Relaxed structures: BeLi2Br4

In BeLi2Br4, every Br atom was replaced by Cl or I. Each began in the structure of BeLi2Br4, and the atoms and the lattice relaxed within its symmetry.

BeLi2Br4 (I-42m), relaxed in r2SCAN+SOC (our DFT code):
{"group": "I-42m", "cell": {"a": 5.983, "c": 10.292}, "sites": [["Be", "2a", 0, 0, 0], ["Br", "8i", 0.2173, 0.2173, 0.8831], ["Li", "4d", 0, 0.5, 0.25]]}

BeLi2Br4 (I-42m), relaxed in TM (VASP):
{"group": "I-42m", "cell": {"a": 5.834, "c": 10.244}, "sites": [["Be", "2a", 0, 0, 0], ["Br", "8i", 0.2236, 0.2236, 0.8852], ["Li", "4d", 0, 0.5, 0.25]]}

BeLi2Br4 (I-42m), relaxed in HSEsol (our DFT code):
{"group": "I-42m", "cell": {"a": 5.95, "c": 10.143}, "sites": [["Be", "2a", 0, 0, 0], ["Br", "8i", 0.2168, 0.2168, 0.8829], ["Li", "4d", 0, 0.5, 0.25]]}

BeLi2Cl4 (I-42m), relaxed in PBEsol (our DFT code):
{"group": "I-42m", "cell": {"a": 5.654, "c": 9.386}, "sites": [["Be", "2a", 0, 0, 0], ["Cl", "8i", 0.2111, 0.2111, 0.8812], ["Li", "4d", 0, 0.5, 0.25]]}

BeLi2Cl4 (I-42m), relaxed in r2SCAN+SOC (our DFT code):
{"group": "I-42m", "cell": {"a": 5.647, "c": 9.513}, "sites": [["Be", "2a", 0, 0, 0], ["Cl", "8i", 0.2118, 0.2118, 0.8816], ["Li", "4d", 0, 0.5, 0.25]]}

BeLi2Cl4 (I-42m), relaxed in TM (VASP):
{"group": "I-42m", "cell": {"a": 5.525, "c": 9.47}, "sites": [["Be", "2a", 0, 0, 0], ["Cl", "8i", 0.2176, 0.2176, 0.8835], ["Li", "4d", 0, 0.5, 0.25]]}

BeLi2Cl4 (I-42m), relaxed in HSE06 (our DFT code):
{"group": "I-42m", "cell": {"a": 5.698, "c": 9.501}, "sites": [["Be", "2a", 0, 0, 0], ["Cl", "8i", 0.2083, 0.2083, 0.8805], ["Li", "4d", 0, 0.5, 0.25]]}

BeLi2Cl4 (I-42m), relaxed in HSEsol (our DFT code):
{"group": "I-42m", "cell": {"a": 5.635, "c": 9.384}, "sites": [["Be", "2a", 0, 0, 0], ["Cl", "8i", 0.2106, 0.2106, 0.881], ["Li", "4d", 0, 0.5, 0.25]]}

BeLi2Cl4 (I-42m), held on the lattice of BeLi2Br4, relaxed in r2SCAN (our DFT code):
{"group": "I-42m", "cell": {"a": 5.983, "c": 10.29}, "sites": [["Be", "2a", 0, 0, 0], ["Cl", "8i", 0.1959, 0.1959, 0.8806], ["Li", "4d", 0, 0.5, 0.25]]}

BeLi2Cl4 (I-42m), held on the lattice of BeLi2Br4, relaxed in PBEsol (our DFT code):
{"group": "I-42m", "cell": {"a": 5.96, "c": 10.148}, "sites": [["Be", "2a", 0, 0, 0], ["Cl", "8i", 0.1958, 0.1958, 0.8799], ["Li", "4d", 0, 0.5, 0.25]]}

BeLi2Cl4 (I-42m), held on the lattice of BeLi2Br4, relaxed in r2SCAN+SOC (our DFT code):
{"group": "I-42m", "cell": {"a": 5.983, "c": 10.292}, "sites": [["Be", "2a", 0, 0, 0], ["Cl", "8i", 0.1959, 0.1959, 0.8806], ["Li", "4d", 0, 0.5, 0.25]]}

BeLi2Cl4 (I-42m), held on the lattice of BeLi2Br4, relaxed in TM (VASP):
{"group": "I-42m", "cell": {"a": 5.835, "c": 10.245}, "sites": [["Be", "2a", 0, 0, 0], ["Cl", "8i", 0.2009, 0.2009, 0.8812], ["Li", "4d", 0, 0.5, 0.25]]}

BeLi2Cl4 (I-42m), held on the lattice of BeLi2Br4, relaxed in HSE06 (our DFT code):
{"group": "I-42m", "cell": {"a": 6.044, "c": 10.246}, "sites": [["Be", "2a", 0, 0, 0], ["Cl", "8i", 0.193, 0.193, 0.88], ["Li", "4d", 0, 0.5, 0.25]]}

BeLi2Cl4 (I-42m), held on the lattice of BeLi2Br4, relaxed in HSEsol (our DFT code):
{"group": "I-42m", "cell": {"a": 5.95, "c": 10.143}, "sites": [["Be", "2a", 0, 0, 0], ["Cl", "8i", 0.1953, 0.1953, 0.8799], ["Li", "4d", 0, 0.5, 0.25]]}
